Relaxed structures: Cmce LaOS(111) on P-1 In4Sn3O12(001)

2 cells of LaOS(111) on 3 of In4Sn3O12(001), with [01-1] along [110]; the film is strained by +2.9% and −3.9% in the plane and +0.4% along its normal. The learned potential PET-MAD placed the film on the substrate, for up to three pairs of terminations. DFT then relaxed up to 6 Å on each side of the interface, with the rest of the substrate held and the rest of the film rigid, and the same atoms of each slab alone.

The strained slab of Cmce LaOS(111) alone (40 La, 40 O and 40 S atoms), relaxed in r2SCAN+rVV10:
120
Lattice="5.1666 6.1835 0 -13.3661 6.1835 0 0 0 33.6" pbc="T T F"
S -8.707 5.127 7.015
S 0.558 5.126 7.015
La -2.394 5.056 7.695
La -9.169 8.055 7.701
La 0.096 8.055 7.701
La -6.492 11.241 7.695
O -4.456 4.069 7.836
O -8.555 10.253 7.836
O -11.276 7.277 7.897
O -2.011 7.276 7.897
S -6.624 7.232 8.937
S 2.641 7.23 8.937
S -5.28 8.876 8.95
S -1.182 2.69 8.95
S -8.655 5.062 9.119
S 0.611 5.059 9.119
O -3.055 5.532 9.841
O -7.154 11.716 9.841
O -9.757 8.625 9.865
O -0.491 8.624 9.865
La -5.226 4.73 10.059
La -11.944 7.825 10.124
La -2.678 7.824 10.124
La -9.325 10.914 10.059
La -1.687 4.35 11.461
La -8.357 7.457 11.454
La 0.91 7.457 11.454
La -5.787 10.534 11.461
S -1.174 1.249 11.801
O -3.881 3.596 11.778
O -10.572 6.657 11.826
O -1.306 6.657 11.826
S -5.274 7.432 11.801
O -7.981 9.78 11.778
S 0.953 3.355 12.768
S -6.908 4.91 12.808
S 2.359 4.91 12.808
S -3.147 9.539 12.768
S -0.681 0.804 13.778
O -2.076 4.661 13.806
S -4.781 6.987 13.778
O -8.74 7.783 13.763
O 0.526 7.783 13.763
O -6.176 10.845 13.806
La -4.258 3.898 14.157
La -10.94 6.994 14.16
La -1.673 6.994 14.16
La -8.358 10.082 14.157
La -0.716 3.504 15.425
La -7.396 6.599 15.427
La 1.87 6.599 15.427
La -4.815 9.688 15.425
O -2.915 2.714 15.822
S -6.869 3.517 15.804
S 2.397 3.517 15.804
O -9.58 5.835 15.777
O -0.314 5.835 15.777
O -7.015 8.898 15.822
S 0.762 0.965 16.816
S -4.744 5.595 16.776
S 4.523 5.595 16.776
S -3.338 7.149 16.816
S -6.378 3.043 17.786
O -1.071 3.838 17.771
O -7.773 6.901 17.814
O 1.494 6.901 17.814
S -10.477 9.226 17.786
O -5.17 10.022 17.771
La -3.27 3.049 18.168
La -9.955 6.138 18.165
La -0.688 6.138 18.165
La -7.37 9.233 18.168
La 0.273 2.655 19.435
La -6.412 5.744 19.433
La 2.854 5.744 19.433
La -3.827 8.839 19.435
O -1.91 1.891 19.785
O -8.612 4.953 19.83
O 0.654 4.953 19.83
S -3.3 5.756 19.812
O -6.01 8.074 19.785
S -7.399 11.94 19.812
S -4.935 3.205 20.824
S -10.441 7.834 20.785
S -1.174 7.834 20.785
S -9.035 9.388 20.824
O -0.108 2.956 21.813
S -2.803 5.305 21.798
O -6.779 6.084 21.769
O 2.487 6.084 21.769
O -4.207 9.139 21.813
S -6.903 11.489 21.798
La -2.298 2.202 22.127
La -8.99 5.282 22.132
La 0.276 5.282 22.132
La -6.398 8.386 22.127
La 1.258 1.814 23.511
La -5.392 4.903 23.451
La 3.874 4.903 23.451
La -2.842 7.997 23.511
O -0.921 1.015 23.73
O -7.584 4.111 23.699
O 1.682 4.111 23.699
O -5.021 7.199 23.73
S -8.682 7.68 24.422
S 0.585 7.68 24.422
S -2.794 3.883 24.656
S -10.733 5.515 24.677
S -1.466 5.515 24.677
S -6.894 10.066 24.656
O 0.493 2.478 25.723
O -6.072 5.458 25.669
O 3.194 5.458 25.669
O -3.607 8.661 25.723
La -1.587 1.501 25.877
La -8.182 4.685 25.867
La 1.085 4.685 25.867
La -5.687 7.684 25.877
S -8.645 7.62 26.512
S 0.622 7.62 26.512

The interface (48 In, 40 La, 184 O, 40 S and 36 Sn atoms), relaxed in r2SCAN+rVV10:
348
Lattice="5.1666 6.1835 0 -13.3661 6.1835 0 0 0 57.6" pbc="T T F"
O -7.908 5.146 6.829
O -1.73 5.146 6.829
O -8.919 11.33 6.829
O -11.56 6.696 7.085
O -5.382 6.696 7.085
O 0.795 6.696 7.085
In -9.637 5.996 7.217
In -3.459 5.996 7.217
In 2.718 5.996 7.217
O -2.271 2.102 7.63
O -9.46 8.286 7.63
O -3.282 8.286 7.63
Sn -4.256 2.302 8.005
Sn 1.922 2.302 8.005
Sn -5.267 8.485 8.005
O -4.709 4.237 8.156
O 1.469 4.237 8.156
O -5.72 10.421 8.156
In -6.693 5.463 8.447
In -0.515 5.463 8.447
In -7.704 11.647 8.447
O 0.368 1.51 9.026
O -6.821 7.693 9.026
O -0.643 7.693 9.026
O -9.058 6.157 9.299
O -2.88 6.157 9.299
O 3.297 6.157 9.299
Sn -1.524 1.959 9.544
Sn -8.713 8.143 9.544
Sn -2.535 8.143 9.544
O -7.365 3.924 9.898
O -1.188 3.924 9.898
O -8.376 10.108 9.898
O -3.507 2.463 10.005
O -10.696 8.646 10.005
O -4.518 8.646 10.005
In -3.836 4.613 10.3
In 2.342 4.613 10.3
In -4.847 10.797 10.3
O -11.844 5.729 10.516
O -5.666 5.729 10.516
O 0.511 5.729 10.516
In -12.052 7.653 11.368
In -5.874 7.653 11.368
In 0.304 7.653 11.368
O -0.84 1.75 11.477
O -8.028 7.933 11.477
O -1.851 7.933 11.477
Sn -6.798 4.428 11.839
Sn -0.62 4.428 11.839
Sn -7.809 10.612 11.839
O -4.955 3.585 12.005
O 1.222 3.585 12.005
O -8.795 5.096 11.959
O -2.617 5.096 11.959
O 3.561 5.096 11.959
O -5.966 9.768 12.005
O -3.315 1.538 12.957
O -12.842 6.21 13.003
O -6.664 6.21 13.003
O -0.486 6.21 13.003
O -10.503 7.721 12.957
O -4.326 7.721 12.957
Sn -1.483 0.689 13.105
Sn -8.671 6.873 13.105
Sn -2.494 6.873 13.105
O -7.43 3.447 13.55
O -1.253 3.447 13.55
In -3.426 3.617 13.614
In 2.752 3.617 13.614
O -8.441 9.631 13.55
In -4.437 9.801 13.614
O -9.826 5.559 14.384
O -3.649 5.559 14.384
O 2.529 5.559 14.384
In -11.687 6.755 14.696
In -5.51 6.755 14.696
In 0.668 6.755 14.696
O -0.872 1.214 15.031
O -4.77 2.712 14.962
O 1.407 2.712 14.962
O -8.061 7.397 15.031
O -1.883 7.397 15.031
O -5.781 8.895 14.962
Sn -6.68 3.192 15.471
Sn -0.502 3.192 15.471
Sn -7.691 9.376 15.471
O -6.454 5.202 15.849
O -0.277 5.202 15.849
O -7.465 11.385 15.849
O -2.438 3.563 16.096
O -9.626 9.746 16.096
O -3.449 9.746 16.096
In -8.811 5.768 16.285
In -2.633 5.768 16.285
In 3.545 5.768 16.285
O -10.654 7.008 16.604
O -4.476 7.008 16.604
O 1.702 7.008 16.604
Sn -3.774 2.673 17.41
O -5.862 2.927 17.357
O 0.315 2.927 17.357
Sn -10.963 8.856 17.41
Sn -4.785 8.856 17.41
O -6.873 9.111 17.357
In -11.936 5.586 17.892
In -5.759 5.586 17.892
In 0.419 5.586 17.892
O -10.047 4.69 18.069
O -3.869 4.69 18.069
O 2.308 4.69 18.069
O -7.839 6.209 18.073
O -1.661 6.209 18.073
O 4.517 6.209 18.073
O -2.318 2.848 18.97
O -11.715 7.512 18.966
O -5.538 7.512 18.966
O 0.64 7.512 18.966
O -9.507 9.031 18.97
O -3.329 9.031 18.97
In -0.429 1.951 19.148
In -7.617 8.135 19.148
In -1.44 8.135 19.148
Sn -8.591 4.865 19.63
Sn -2.413 4.865 19.63
Sn 3.765 4.865 19.63
O -6.503 4.611 19.683
O -0.325 4.611 19.683
O -7.514 10.794 19.683
O -8.9 6.713 20.436
O -2.722 6.713 20.436
O 3.455 6.713 20.436
In -3.554 1.77 20.755
In -10.743 7.953 20.755
In -4.565 7.953 20.755
O -3.75 3.975 20.944
O 2.428 3.975 20.944
O -4.761 10.158 20.944
O 0.267 2.336 21.191
O -6.922 8.519 21.191
O -0.744 8.519 21.191
Sn -5.685 4.346 21.569
Sn 0.493 4.346 21.569
Sn -6.696 10.529 21.569
O -11.493 6.324 22.009
O -5.316 6.324 22.009
O 0.862 6.324 22.009
O -7.595 4.826 22.078
O -1.417 4.826 22.078
O -8.606 11.009 22.078
In -0.678 0.782 22.343
In -7.866 6.966 22.343
In -1.689 6.966 22.343
O -2.539 1.979 22.655
O -9.727 8.162 22.655
O -3.55 8.162 22.655
In -2.762 3.92 23.426
In -9.95 10.104 23.426
In -3.773 10.104 23.426
O -4.935 4.09 23.489
O 1.243 4.09 23.489
O -5.946 10.274 23.489
Sn -10.882 6.848 23.935
Sn -4.705 6.848 23.935
Sn 1.473 6.848 23.935
O 0.477 1.328 24.037
O -6.712 7.511 24.037
O -0.534 7.511 24.037
O -9.05 6 24.083
O -2.873 6 24.083
O 3.305 6 24.083
O -7.377 3.949 25.015
O -4.614 8.646 25.012
O -8.464 10.173 25.046
O -3.538 2.423 25.116
O -1.26 3.942 25.104
O -10.781 8.618 25.071
Sn -5.52 3.117 25.196
Sn 0.585 3.114 25.197
Sn -6.652 9.292 25.162
O -11.498 5.836 25.615
O -5.307 5.835 25.573
O 0.819 5.811 25.608
In -1.343 6.039 25.679
In -7.479 6.074 25.652
In 4.859 6.069 25.658
O -7.85 7.996 26.441
O -1.507 7.988 26.501
O -0.516 1.808 26.566
In -3.353 9.093 26.59
In -9.699 9.053 26.811
In -2.416 2.926 26.918
O -8.805 5.038 27.012
O 3.476 5.184 27.041
O 1.287 3.586 27.122
O -4.974 3.665 27.103
O -2.69 5.163 27.107
O -6.061 9.755 27.071
Sn 1.5 5.601 27.55
Sn -4.646 5.676 27.535
Sn -10.773 5.484 27.552
O -4.266 7.706 27.779
O -6.563 6.141 27.87
O -10.546 7.457 27.977
O 1.784 7.566 27.952
O -12.643 5.884 28.114
O -0.382 5.931 28.151
In 0.665 1.936 28.447
In -0.485 8.169 28.424
In -6.861 8.289 28.464
O -8.771 9.466 28.744
O -1.657 3.385 29.035
Sn 4.224 5.221 28.991
Sn -8.011 5.361 29.009
O -7.273 3.559 29.169
Sn -2.059 5.343 29.177
O -9.905 4.704 29.326
O 2.252 5.097 29.412
O -4.092 5.179 29.427
O -0.889 0.922 29.667
O -2.219 7.242 29.72
In -3.938 8.781 29.725
O -8.186 7.105 29.771
O -5.733 7.985 30.139
O 0.359 8.24 30.241
In -2.776 1.815 30.317
O 1.553 2.324 30.313
In -9.809 8.102 30.398
La 1.279 4.571 31.59
La -4.518 6.444 31.564
La -6.463 3.088 31.695
S -8.864 10.085 31.781
La 0.082 0.82 31.932
O -6.493 5.412 31.912
O 2.76 6.62 31.946
O -3.601 8.741 31.856
S -3.501 3.684 32.108
O -0.181 2.979 32.306
S -1.576 5.699 32.576
S -9.946 7.098 32.903
S -11.111 5.329 32.991
S -0.226 7.143 33.303
S -7.812 9.348 33.452
O 1.822 4.224 33.911
O -4.862 6.969 33.919
O -7.292 3.794 33.984
S -3.309 3.237 34.107
La -7.039 6.098 34.126
La -4.312 9.25 34.124
O -0.521 0.894 34.178
La 2.43 6.409 34.424
La -0.281 3.297 34.541
La -3.479 5.918 35.625
La -10.087 9.032 35.586
La -6.017 2.796 35.682
La -12.588 5.87 35.679
O 1.161 2.066 36.031
O -5.659 5.123 36.005
O 3.7 5.086 36.045
S -9.528 5.847 35.969
S -0.289 5.991 36.017
O -3.08 8.199 35.964
S -3.357 1.806 36.982
S -1.952 3.361 37.022
S -7.457 7.99 36.982
S -6.051 9.544 37.022
O -6.386 3.112 38.02
S -9.091 5.438 37.992
S 0.176 5.438 37.992
O -13.05 6.234 37.976
O -3.784 6.234 37.976
O -10.486 9.296 38.02
La 0.698 2.349 38.371
La -5.983 5.445 38.374
La 3.283 5.445 38.374
La -3.402 8.533 38.371
La -2.44 5.05 39.64
La -9.125 8.139 39.639
La 0.141 8.139 39.639
La -6.54 11.234 39.64
S -1.913 1.968 40.018
O -4.624 4.286 39.991
O -11.325 7.349 40.036
O -2.059 7.349 40.036
S -6.013 8.151 40.018
O -8.723 10.47 39.991
S 0.213 4.046 40.99
S -7.648 5.6 41.03
S 1.618 5.6 41.03
S -3.887 10.229 40.99
S -1.421 1.494 42
O -2.816 5.352 42.028
S -5.521 7.678 42
O -9.48 8.473 41.984
O -0.214 8.473 41.984
O -6.916 11.535 42.028
La -4.999 4.589 42.379
La -11.68 7.684 42.382
La -2.414 7.684 42.382
La -9.098 10.772 42.379
La -1.456 4.195 43.647
La -8.137 7.29 43.648
La 1.129 7.29 43.648
La -5.556 10.378 43.647
O -3.656 3.404 44.044
S -7.61 4.207 44.026
S 1.657 4.207 44.026
O -10.32 6.525 43.999
O -1.054 6.525 43.999
O -7.756 9.588 44.044
S 0.021 1.656 45.038
S -5.484 6.285 44.998
S 3.782 6.285 44.998
S -4.079 7.839 45.038
S -7.113 3.756 46.012
S 2.153 3.756 46.012
O -1.823 4.535 45.983
O -8.518 7.59 46.027
O 0.749 7.59 46.027
O -5.923 10.719 45.983
La -4.034 3.733 46.346
La -10.708 6.837 46.34
La -1.441 6.837 46.34
La -8.133 9.917 46.346
La -0.436 3.354 47.665
La -7.152 6.448 47.725
La 2.114 6.448 47.725
La -4.536 9.538 47.665
O -2.628 2.562 47.913
O -9.331 5.65 47.943
O -0.065 5.65 47.943
O -6.728 8.746 47.913
S -12.992 6.131 48.636
S -3.725 6.131 48.636
S -5.777 3.966 48.891
S -11.204 8.517 48.87
S -1.937 8.517 48.87
S -9.876 10.15 48.891
O -1.116 3.909 49.882
O -7.917 7.112 49.937
O 1.349 7.112 49.937
O -5.216 10.092 49.882
La -3.226 3.136 50.081
La -9.997 6.135 50.091
La -0.731 6.135 50.091
La -7.325 9.319 50.081
S -12.955 6.072 50.726
S -3.688 6.072 50.726

The interface (48 In, 40 La, 184 O, 40 S and 36 Sn atoms), relaxed in r2SCAN+rVV10:
348
Lattice="5.1666 6.1835 0 -13.3661 6.1835 0 0 0 57.6" pbc="T T F"
O -13.145 6.441 6.859
O -6.968 6.441 6.859
O -0.79 6.441 6.859
O -3.29 1.635 6.99
O -10.478 7.819 6.99
O -4.301 7.819 6.99
Sn -1.435 1.059 7.393
Sn -8.624 7.242 7.393
Sn -2.446 7.242 7.393
O -1.175 3.173 7.59
O -8.364 9.357 7.59
O -2.186 9.357 7.59
In -3.239 3.551 7.897
In 2.939 3.551 7.897
In -4.25 9.735 7.897
O -9.763 5.561 8.199
O -3.585 5.561 8.199
O 2.593 5.561 8.199
In -11.782 6.718 8.433
In -5.605 6.718 8.433
In 0.573 6.718 8.433
O -4.769 2.676 8.991
O 1.408 2.676 8.991
O -5.78 8.859 8.991
O -0.877 1.22 9.361
O -8.065 7.404 9.361
O -1.887 7.404 9.361
Sn -6.633 3.22 9.522
Sn -0.455 3.22 9.522
Sn -7.644 9.403 9.522
O -6.379 5.202 9.76
O -0.201 5.202 9.76
O -7.39 11.386 9.76
O -2.459 3.621 10.08
O -9.647 9.805 10.08
O -3.47 9.805 10.08
In -8.941 5.779 10.34
In -2.764 5.779 10.34
In 3.414 5.779 10.34
O -10.73 6.997 10.529
O -4.552 6.997 10.529
O 1.626 6.997 10.529
Sn -3.785 2.646 11.4
O -5.853 3.021 11.412
O 0.324 3.021 11.412
Sn -10.973 8.829 11.4
Sn -4.796 8.829 11.4
O -6.864 9.204 11.412
In -11.96 5.579 11.841
In -5.782 5.579 11.841
In 0.395 5.579 11.841
O -10.047 4.69 12.053
O -3.869 4.69 12.053
O 2.308 4.69 12.053
O -7.839 6.209 12.058
O -1.661 6.209 12.058
O 4.517 6.209 12.058
O -2.318 2.848 12.954
O -11.715 7.512 12.95
O -5.538 7.512 12.95
O 0.64 7.512 12.95
O -9.507 9.031 12.954
O -3.329 9.031 12.954
In -0.429 1.951 13.132
In -7.617 8.135 13.132
In -1.44 8.135 13.132
Sn -8.591 4.865 13.614
Sn -2.413 4.865 13.614
Sn 3.765 4.865 13.614
O -6.503 4.611 13.667
O -0.325 4.611 13.667
O -7.514 10.794 13.667
O -8.9 6.713 14.42
O -2.722 6.713 14.42
O 3.455 6.713 14.42
In -3.554 1.77 14.739
In -10.743 7.953 14.739
In -4.565 7.953 14.739
O -3.75 3.975 14.928
O 2.428 3.975 14.928
O -4.761 10.158 14.928
O 0.267 2.336 15.175
O -6.922 8.519 15.175
O -0.744 8.519 15.175
Sn -5.685 4.346 15.553
Sn 0.493 4.346 15.553
Sn -6.696 10.529 15.553
O -11.493 6.324 15.993
O -5.316 6.324 15.993
O 0.862 6.324 15.993
O -7.595 4.826 16.062
O -1.417 4.826 16.062
O -8.606 11.009 16.062
In -0.678 0.782 16.328
In -7.866 6.966 16.328
In -1.689 6.966 16.328
O -2.539 1.979 16.64
O -9.727 8.162 16.64
O -3.55 8.162 16.64
In -2.762 3.92 17.41
In -9.95 10.104 17.41
In -3.773 10.104 17.41
O -4.935 4.09 17.473
O 1.243 4.09 17.473
O -5.946 10.274 17.473
Sn -10.882 6.848 17.919
Sn -4.705 6.848 17.919
Sn 1.473 6.848 17.919
O 0.477 1.328 18.021
O -6.712 7.511 18.021
O -0.534 7.511 18.021
O -9.05 6 18.067
O -2.873 6 18.067
O 3.305 6 18.067
O -7.41 3.953 19.019
O -1.232 3.953 19.019
O -8.421 10.136 19.019
O -3.57 2.441 19.065
O -10.759 8.625 19.065
O -4.581 8.625 19.065
Sn -5.578 3.104 19.167
Sn 0.6 3.104 19.167
Sn -6.589 9.287 19.167
O -11.525 5.862 19.613
O -5.347 5.862 19.613
O 0.83 5.862 19.613
In -7.521 6.032 19.676
In -1.343 6.032 19.676
In 4.834 6.032 19.676
O -0.555 1.79 20.447
O -7.743 7.973 20.447
O -1.566 7.973 20.447
In -2.416 2.986 20.758
In -9.604 9.17 20.758
In -3.427 9.17 20.758
O -8.865 5.126 21.024
O -2.688 5.126 21.024
O 3.49 5.126 21.024
O -4.967 3.628 21.093
O 1.211 3.628 21.093
O -5.978 9.812 21.093
Sn -10.775 5.607 21.533
Sn -4.597 5.607 21.533
Sn 1.58 5.607 21.533
O -10.549 7.616 21.911
O -4.371 7.616 21.911
O 1.806 7.616 21.911
O -12.71 5.978 22.158
O -6.532 5.978 22.158
O -0.355 5.978 22.158
In 0.461 1.999 22.347
In -6.728 8.183 22.347
In -0.55 8.183 22.347
O -1.382 3.239 22.666
O -8.571 9.423 22.666
O -2.393 9.423 22.666
O -9.957 5.342 23.419
O -3.78 5.342 23.419
O 2.398 5.342 23.419
Sn -7.869 5.087 23.472
Sn -1.692 5.087 23.472
Sn -8.88 11.271 23.472
In -2.665 1.818 23.954
In -9.854 8.001 23.954
In -3.676 8.001 23.954
O -0.776 0.921 24.132
O -4.745 2.44 24.136
O 1.433 2.44 24.136
O -7.964 7.104 24.132
O -1.787 7.104 24.132
O -5.756 8.623 24.136
O -6.384 5.237 25.012
O -0.254 5.252 25.027
O -9.672 9.928 24.999
O -3.466 9.946 25.005
O -7.448 11.423 25.038
O -2.427 3.738 25.052
In -4.48 4.373 25.211
In 1.622 4.358 25.19
In -5.526 10.566 25.233
Sn 0.704 1.085 25.685
O -10.591 6.923 25.662
O -4.414 6.958 25.683
O 1.727 6.981 25.708
Sn -6.489 7.297 25.7
Sn -0.347 7.257 25.677
O -5.715 2.926 26.528
O -6.829 9.144 26.513
O 0.342 2.928 26.551
In -7.509 4.233 26.698
In -8.661 10.294 26.757
In -1.499 4.14 26.911
O -7.885 6.347 26.864
O -1.668 6.342 27.038
O 4.47 6.343 26.978
O 2.275 4.715 27.247
O -10.074 4.719 27.335
O -3.842 4.76 27.282
Sn -9.752 6.698 27.576
Sn 2.503 6.695 27.579
Sn -3.658 6.784 27.593
O -3.143 8.77 27.734
O -9.563 8.715 27.861
O -2.32 2.487 27.967
O -11.686 7.14 27.97
O -5.583 7.248 28.008
O 0.628 7.074 28.149
In -4.605 3.07 28.372
In 1.491 3.13 28.409
In -5.863 9.405 28.509
O -6.713 4.6 28.794
O -7.888 10.51 28.784
O -0.747 4.354 29.058
In -13.23 6.316 29.052
In -0.952 6.394 29.336
O 3.21 6.563 29.526
O -9.006 6.737 29.524
O -3.024 6.695 29.545
In -6.805 6.512 29.601
Sn -2.685 9.371 29.636
O 0.199 2.076 29.797
O -0.913 8.456 29.852
Sn -8.905 8.813 29.876
Sn -1.762 2.649 30.085
O -6.996 8.505 30.09
O -4.553 9.238 30.122
O -3.627 3.308 30.177
O 2.666 3.424 30.2
O -5.676 6.235 31.354
La -5.413 3.953 31.716
La 2.809 5.435 31.695
La -3.771 7.452 31.714
O -2.565 9.698 31.76
O -1.446 1.701 31.902
La 1.135 2.011 32.003
S -7.576 11.304 32.033
S -2.603 4.779 32.224
O 1.021 4.239 32.317
S -0.853 6.819 32.743
S -8.984 8.584 32.653
S -9.93 6.757 33.126
S 0.633 8.167 33.471
S -6.623 10.64 33.797
O -6.331 5.091 33.97
O -4.039 8.142 33.986
La -8.506 4.248 34.073
O 2.867 5.426 34.07
O 0.398 2.156 34.205
S -2.435 4.416 34.246
La -1.801 1.472 34.499
La 0.666 4.566 34.538
La -6.182 7.367 34.451
La -5.086 3.998 35.731
La -11.665 7.107 35.746
La -2.524 7.115 35.682
La -9.148 10.283 35.658
O -2.153 9.409 35.947
S -8.645 6.994 36.042
O 2.094 3.3 36.075
O 4.639 6.339 36.12
O -4.773 6.357 36.079
S 0.658 7.21 36.096
S -2.413 3.013 37.058
S -1.008 4.567 37.097
S -6.513 9.196 37.058
S -5.107 10.75 37.097
O -5.442 4.319 38.095
S -8.147 6.644 38.067
S 1.119 6.644 38.067
O -12.106 7.44 38.052
O -2.84 7.44 38.052
O -9.542 10.502 38.095
La -0.94 0.467 38.449
La -7.624 3.556 38.447
La 1.642 3.556 38.447
La -5.04 6.651 38.449
La -4.082 3.162 39.715
La -10.763 6.256 39.716
La -1.496 6.256 39.716
La -8.181 9.345 39.715
S -0.969 3.174 40.093
O -3.68 5.492 40.066
O -10.381 8.555 40.111
O -1.115 8.555 40.111
S -5.069 9.357 40.093
O -7.779 11.676 40.066
S -8.11 5.252 41.066
S 1.156 5.252 41.066
S -6.704 6.806 41.105
S 2.562 6.806 41.105
S -0.477 2.7 42.075
O -4.437 3.495 42.06
O -11.139 6.558 42.103
O -1.872 6.558 42.103
S -4.577 8.884 42.075
O -8.537 9.679 42.06
La -4.055 5.795 42.455
La -10.736 8.89 42.457
La -1.47 8.89 42.457
La -8.154 11.978 42.455
La -3.093 2.312 43.724
La -9.778 5.401 43.723
La -0.512 5.401 43.723
La -7.193 8.496 43.724
O -2.712 4.61 44.119
S -6.666 5.413 44.101
S 2.601 5.413 44.101
O -9.376 7.731 44.075
O -0.11 7.731 44.075
O -6.812 10.794 44.119
S -0.441 1.308 45.074
S 0.965 2.862 45.113
S -4.54 7.491 45.074
S -3.135 9.045 45.113
O -3.474 2.613 46.102
S -6.169 4.962 46.087
S 3.097 4.962 46.087
O -10.146 5.741 46.058
O -0.879 5.741 46.058
O -7.574 8.796 46.102
La -3.09 4.939 46.422
La -9.764 8.043 46.416
La -0.497 8.043 46.416
La -7.19 11.123 46.422
La -8.758 4.56 47.74
La 0.508 4.56 47.74
La -2.109 1.471 47.8
La -6.208 7.654 47.8
O -1.684 3.768 47.988
O -8.387 6.856 48.019
O 0.879 6.856 48.019
O -5.784 9.952 47.988
S -12.048 7.337 48.711
S -2.781 7.337 48.711
S -6.16 3.54 48.945
S -10.26 9.723 48.945
S -4.833 5.172 48.966
S -8.932 11.356 48.966
O -2.874 2.135 50.012
O -9.439 5.115 49.958
O -0.172 5.115 49.958
O -6.973 8.318 50.012
La -2.282 4.342 50.156
La -9.053 7.341 50.166
La 0.213 7.341 50.166
La -6.381 10.525 50.156
S -12.011 7.278 50.801
S -2.744 7.278 50.801
